Relaxed crystal structures

Li8SrSi (R-3m), relaxed in r2SCAN:
{"group": "R-3m", "cell": {"a": 4.553, "c": 36.322}, "sites": [["Si", "3a", 0, 0, 0], ["Sr", "3b", 0, 0, 0.5], ["Li", "6c", 0, 0, 0.3112], ["Li", "6c", 0, 0, 0.3786], ["Li", "6c", 0, 0, 0.0728], ["Li", "6c", 0, 0, 0.23]]}

SrPt4Si4 (I422), relaxed in r2SCAN:
{"group": "I422", "cell": {"a": 8.247, "c": 4.865}, "sites": [["Sr", "2a", 0, 0, 0], ["Pt", "8j", 0.1229, 0.6229, 0.25], ["Si", "8j", 0.3249, 0.8249, 0.25]]}

SrCu2Si2P2 (Immm), relaxed in r2SCAN:
{"group": "Immm", "cell": {"a": 6.875, "b": 6.891, "c": 5.6}, "sites": [["Sr", "2a", 0, 0, 0], ["Cu", "4j", 0.5, 0, 0.2443], ["P", "4f", 0.2644, 0.5, 0], ["Si", "4h", 0, 0.2292, 0.5]]}

Li7Sr3Si2 (P-3m1), relaxed in r2SCAN:
{"group": "P-3m1", "cell": {"a": 4.49, "c": 18.925}, "sites": [["Li", "1a", 0, 0, 0], ["Li", "2d", "1/3", "2/3", 0.0606], ["Li", "2d", "1/3", "2/3", 0.8717], ["Li", "2c", 0, 0, 0.171], ["Si", "2d", "1/3", "2/3", 0.1941], ["Sr", "2d", "1/3", "2/3", 0.7042], ["Sr", "1b", 0, 0, 0.5]]}

Sr2Y2Cu5Si (R3m), relaxed in r2SCAN:
{"group": "R3m", "cell": {"a": 4.192, "c": 45.653}, "sites": [["Sr", "3a", 0, 0, 0.1237], ["Sr", "3a", 0, 0, 0.874], ["Y", "3a", 0, 0, 0.0395], ["Y", "3a", 0, 0, 0.9582], ["Si", "3a", 0, 0, 0.332], ["Cu", "3a", 0, 0, 0.6657], ["Cu", "3a", 0, 0, 0.4111], ["Cu", "3a", 0, 0, 0.2532], ["Cu", "3a", 0, 0, 0.7448], ["Cu", "3a", 0, 0, 0.5862]]}

Sr2Th2Cu4Si (P-3m1), relaxed in r2SCAN:
{"group": "P-3m1", "cell": {"a": 4.253, "c": 15.186}, "sites": [["Si", "1a", 0, 0, 0], ["Th", "2d", "1/3", "2/3", 0.1134], ["Cu", "2c", 0, 0, 0.2368], ["Cu", "2d", "1/3", "2/3", 0.7619], ["Sr", "2d", "1/3", "2/3", 0.3736]]}

Sr3Y3Cu4Si2 (P3m1), relaxed in r2SCAN:
{"group": "P3m1", "cell": {"a": 4.129, "c": 22.209}, "sites": [["Y", "1a", 0, 0, 0], ["Y", "1a", 0, 0, 0.1694], ["Y", "1a", 0, 0, 0.3409], ["Cu", "1b", "1/3", "2/3", 0.0768], ["Si", "1c", "2/3", "1/3", 0.0826], ["Si", "1b", "1/3", "2/3", 0.2547], ["Cu", "1c", "2/3", "1/3", 0.2568], ["Cu", "1b", "1/3", "2/3", 0.4235], ["Cu", "1c", "2/3", "1/3", 0.4233], ["Sr", "1a", 0, 0, 0.5186], ["Sr", "1c", "2/3", "1/3", 0.6861], ["Sr", "1b", "1/3", "2/3", 0.8507]]}

SrCuSi (P63/mmc), relaxed in r2SCAN:
{"group": "P6_3/mmc", "cell": {"a": 4.089, "c": 9.374}, "sites": [["Sr", "2a", 0, 0, 0], ["Cu", "2c", "1/3", "2/3", 0.25], ["Si", "2d", "1/3", "2/3", 0.75]]}

Sr3Y2Cu4Si3 (P-3m1), relaxed in r2SCAN:
{"group": "P-3m1", "cell": {"a": 4.15, "c": 20.052}, "sites": [["Si", "1a", 0, 0, 0], ["Cu", "2d", "1/3", "2/3", 0.9746], ["Y", "2d", "1/3", "2/3", 0.1168], ["Cu", "2c", 0, 0, 0.2072], ["Si", "2d", "1/3", "2/3", 0.7965], ["Sr", "2d", "1/3", "2/3", 0.3137], ["Sr", "1b", 0, 0, 0.5]]}
